Relaxed point defects in Ba2Y2O5 (Ima2)

Each is one defect in a periodic cell, named by the atoms that it adds and removes. Nearby atoms may have rearranged, and its site needn't be the most stable one. Unless it was free, the lattice is the bulk crystal's, which may come from another functional.

One Ba vacancy (Ba19O50Y20, net moment 0.9 μB), relaxed in r2SCAN:
89
Lattice="-8.3732 3.2059 9.3309 0 6.4118 18.6619 16.7463 6.4118 -12.4413" pbc="T T T"
O 14.477 6 -9.523
O 16.487 7.97 -7.781
O 12.54 7.296 -7.026
Ba 10.195 6.223 -6.225
O 8.16 4.742 -4.688
O 12.729 8.719 -3.969
O 10.676 5.91 -3.398
Y 8.435 6.429 -3.161
O 8.192 4.799 -1.627
O 8.518 7.856 -1.47
O 4.253 5.617 -0.765
O 2.284 3.098 -0.389
O 14.461 10.074 -0.194
Y 8.458 9.632 -0.087
Ba 6.601 6.621 -0.002
Y 4.213 3.668 0.185
Y 12.56 9.194 0.228
O 10.66 10.123 0.238
O 8.563 8.058 1.544
O -0.234 1.717 1.617
O 4.197 4.043 2.332
O 2.3 6.833 2.894
O 6.067 6.885 2.906
Ba 10.185 9.786 3.049
Y 8.356 6.424 3.072
Ba 6.55 9.501 3.098
Ba 1.815 3.053 3.151
Y 4.195 5.97 3.316
O 0.237 4.818 4.617
O 8.572 7.983 4.644
O 8.158 11.254 4.632
O 4.186 5.527 5.442
O -2.308 3.669 5.99
O 6.041 9.197 6.062
O 10.661 10.052 6.074
Y -0.016 3.203 6.172
Ba -1.797 6.255 6.229
Ba 1.807 6.55 6.222
Ba 6.55 6.6 6.242
Y 8.345 9.622 6.165
Ba 10.183 12.643 6.215
Ba 15.14 12.671 6.214
Y -4.227 2.821 6.428
Y 4.133 10.11 6.422
O 0.221 4.772 7.738
O 8.155 11.202 7.732
O 4.154 10.472 8.578
O -2.279 5.966 9.051
O 2.31 6.837 9.099
O 10.678 12.34 9.096
Ba -1.817 3.363 9.328
Y 0 6.403 9.279
Ba 6.56 9.415 9.304
Ba 10.171 9.717 9.294
Y 8.389 12.814 9.276
Ba 1.811 9.433 9.371
Y 12.562 13.246 9.519
O 0.234 4.835 10.847
O -0.217 7.991 10.845
O 8.176 11.247 10.853
O 4.226 11.949 11.678
O 2.289 9.199 12.189
O 6.081 9.156 12.24
Ba 1.815 6.587 12.445
Y 8.368 9.605 12.38
Ba 6.598 12.993 12.447
Ba -1.788 6.24 12.494
Y 4.192 10.037 12.661
O 8.493 14.339 13.839
O -0.25 8.038 13.944
O 4.2 10.487 14.786
O 2.298 6.917 15.135
O -2.273 5.952 15.27
O 6.106 13.282 15.335
O -6.077 5.983 15.388
Y 0.087 6.415 15.531
Ba 1.811 9.485 15.594
Y -4.15 6.815 15.774
Y 4.215 12.421 15.766
O -0.325 8.073 16.971
O 0.115 11.282 17.087
O -4.125 7.211 17.904
O -2.299 10.053 18.476
Y 0.068 9.552 18.607
Y -4.172 9.152 18.861
O 0.201 11.197 20.167
O -4.198 8.764 20.987
Ba -1.809 9.752 21.773
O -8.123 8.004 23.263
